Relaxed surfaces of Ni5FeAl2 (Cmmm)

Miller indices refer to the conventional cell with roughly a = 7.2 Å, b = 6.9 Å, c = 3.6 Å. A slab's termination, or an adsorbate's site, needn't be the most stable one. Unless it was free, the lattice is the bulk crystal's, which may come from another functional.

A (221) slab (10 Al, 5 Fe and 25 Ni atoms, net moment 23.4 μB), relaxed in r2SCAN:
40
Lattice="4.9783 0 0 0.3006 8.8023 0 0 0 22.521" pbc="T T F"
Al 3.817 0.843 7.004
Al 1.244 5.123 7.132
Fe 2.684 7.379 7.101
Ni 5.023 2.985 7.231
Ni 3.739 5.196 7.188
Ni 5.17 7.395 7.228
Ni 1.298 0.754 7.269
Ni 2.534 2.987 7.252
Ni 3.714 8.249 9.11
Fe 2.356 1.606 9.2
Ni 4.833 1.593 9.219
Al 3.776 3.848 9.168
Ni 2.473 6.003 9.187
Ni 4.98 5.991 9.189
Ni 1.248 3.769 9.284
Al 1.216 8.147 9.294
Ni 3.43 2.436 11.211
Al 3.764 6.853 11.159
Ni 2.189 0.193 11.26
Ni 4.678 0.193 11.26
Fe 2.339 4.594 11.26
Ni 4.828 4.594 11.26
Ni 1.248 6.753 11.31
Al 0.914 2.336 11.362
Al 3.461 1.042 13.227
Ni 3.43 5.42 13.237
Ni 2.204 3.186 13.334
Ni 4.676 3.198 13.332
Fe 2.321 7.583 13.321
Ni 4.823 7.595 13.302
Ni 0.964 0.94 13.411
Al 0.902 5.34 13.353
Ni 4.486 1.793 15.293
Ni 0.938 3.993 15.333
Ni 2.144 6.202 15.269
Ni 4.633 6.204 15.29
Ni 3.379 8.435 15.252
Fe 1.994 1.81 15.42
Al 3.434 4.066 15.389
Al 0.861 8.346 15.517

A (110) slab (12 Al, 6 Fe and 30 Ni atoms, net moment 26.3 μB), relaxed in r2SCAN:
48
Lattice="4.9783 0 0 0 7.2655 0 0 0 29.0475" pbc="T T F"
Ni 0.243 0 7.263
Ni 2.723 0 7.3
Al 1.487 1.891 8.198
Al 1.487 5.374 8.198
Ni 4.006 1.807 8.417
Ni 4.006 5.459 8.417
Ni 0.45 3.633 9.502
Fe 2.942 3.633 9.504
Ni 0.465 0 9.585
Fe 2.931 0 9.568
Ni 1.851 1.825 10.72
Ni 1.851 5.441 10.72
Al 4.365 1.829 10.899
Al 4.365 5.436 10.899
Ni 0.601 0 12.038
Ni 3.092 0 12.046
Ni 0.601 3.633 12.028
Ni 3.084 3.633 12.032
Al 1.806 1.818 13.181
Al 1.806 5.448 13.181
Ni 4.327 1.816 13.363
Ni 4.327 5.45 13.363
Ni 0.752 0 14.527
Fe 3.239 0 14.53
Ni 0.751 3.633 14.52
Fe 3.242 3.633 14.517
Ni 2.154 1.817 15.684
Ni 2.154 5.449 15.684
Al 4.675 1.815 15.866
Al 4.675 5.45 15.866
Ni 0.902 0 17.019
Ni 3.397 0 17.015
Ni 0.902 3.633 17.01
Ni 3.389 3.633 17.002
Al 2.116 1.803 18.148
Al 2.116 5.462 18.148
Ni 4.63 1.808 18.328
Ni 4.63 5.458 18.328
Ni 1.053 0 19.545
Fe 3.539 0 19.544
Ni 1.038 3.633 19.462
Fe 3.55 3.633 19.479
Ni 2.475 1.826 20.63
Ni 2.475 5.439 20.63
Al 0.015 1.742 20.85
Al 0.015 5.524 20.85
Ni 3.758 3.633 21.747
Ni 1.26 3.633 21.784

A (001) slab (6 Al, 3 Fe and 15 Ni atoms, net moment 13.2 μB), relaxed in r2SCAN with the first 8 atoms held:
24
Lattice="4.9783 0 0 -0.3006 4.9692 0 0 0 23.2219" pbc="T T F"
Ni 0 0 10.703
Ni 2.489 0 10.703
Ni -0.15 2.485 10.703
Fe 2.339 2.485 10.703
Al 3.773 1.135 12.519
Ni 1.252 1.33 12.519
Ni 3.426 3.639 12.519
Al 0.905 3.835 12.519
Fe 2.339 2.485 6.956
Ni 0 0 7.144
Ni 2.489 0 7.18
Ni -0.15 2.485 7.18
Al 3.779 1.129 8.898
Ni 1.277 1.357 8.864
Ni 3.4 3.612 8.864
Al 0.899 3.84 8.898
Ni 2.489 0 14.324
Ni -0.15 2.485 14.324
Fe 2.339 2.485 14.312
Ni 0 0 14.378
Ni 1.295 1.376 16.086
Ni 3.383 3.593 16.086
Al 3.776 1.131 16.163
Al 0.901 3.838 16.163

A (100) slab (6 Al, 3 Fe and 15 Ni atoms, net moment 13.6 μB), relaxed in r2SCAN with the first 8 atoms held:
24
Lattice="3.6327 0 0 0 6.8245 0 0 0 23.3593" pbc="T T F"
Al 1.816 3.412 10.695
Ni 0 1.706 10.852
Ni 0 5.118 10.852
Al 1.816 0 11.009
Ni 0 0 12.664
Ni 1.816 1.826 12.664
Fe 0 3.412 12.664
Ni 1.816 4.998 12.664
Al 1.816 0 7.083
Ni 0 1.635 7.309
Ni 0 5.189 7.309
Al 1.816 3.412 7.355
Ni 1.816 1.595 9.05
Ni 0 3.412 9.005
Ni 1.816 5.229 9.05
Fe 0 0 9.057
Al 1.816 0 14.329
Ni 0 1.698 14.495
Ni 0 5.127 14.495
Al 1.816 3.412 14.595
Ni 1.816 1.602 16.194
Ni 0 3.412 16.228
Ni 1.816 5.222 16.194
Fe 0 0 16.365
